Relaxed structures: Pm-3m TbZn(110) on Pm-3m YZn(110)

1 cell of TbZn(110) on 1 of YZn(110), with [001] along [001]; the film is strained by +0.2% and +0.2% in the plane and −0.1% along its normal. The learned potential PET-MAD placed the film on the substrate, for up to three pairs of terminations. DFT then relaxed up to 6 Å on each side of the interface, with the rest of the substrate held and the rest of the film rigid, and the same atoms of each slab alone.

The interface (5 Tb, 5 Y and 10 Zn atoms), relaxed in r2SCAN+rVV10:
20
Lattice="3.5529 0 0 0 5.0246 0 0 0 35.84" pbc="T T F"
Zn 1.774 2.506 6.726
Y 3.55 5.019 6.672
Zn 1.78 5.024 9.117
Y 0.004 2.509 9.167
Y 0 0 11.658
Zn 1.776 2.512 11.658
Zn 1.776 0.005 14.188
Y 3.55 2.517 14.176
Y 0.003 0.008 16.677
Zn 1.776 2.52 16.664
Zn 1.776 0.012 19.2
Tb 3.548 2.524 19.192
Tb 0.002 0.013 21.681
Zn 1.776 2.525 21.666
Zn 1.776 0.016 24.194
Tb 3.552 2.528 24.194
Tb 0.001 0.013 26.685
Zn 1.779 2.528 26.74
Zn 1.773 0.009 29.126
Tb 3.549 2.523 29.185

The strained slab of Pm-3m TbZn(110) alone (5 Tb and 5 Zn atoms), relaxed in r2SCAN+rVV10:
10
Lattice="3.5529 0 0 0 5.0246 0 0 0 23.04" pbc="T T F"
Zn 1.777 0.015 6.614
Tb 0 2.527 6.605
Tb 3.553 0.016 9.046
Zn 1.777 2.528 8.995
Zn 1.777 0.017 11.52
Tb 0 2.53 11.52
Tb 0.002 0.014 14.01
Zn 1.78 2.529 14.066
Zn 1.775 0.011 16.452
Tb 3.551 2.525 16.511
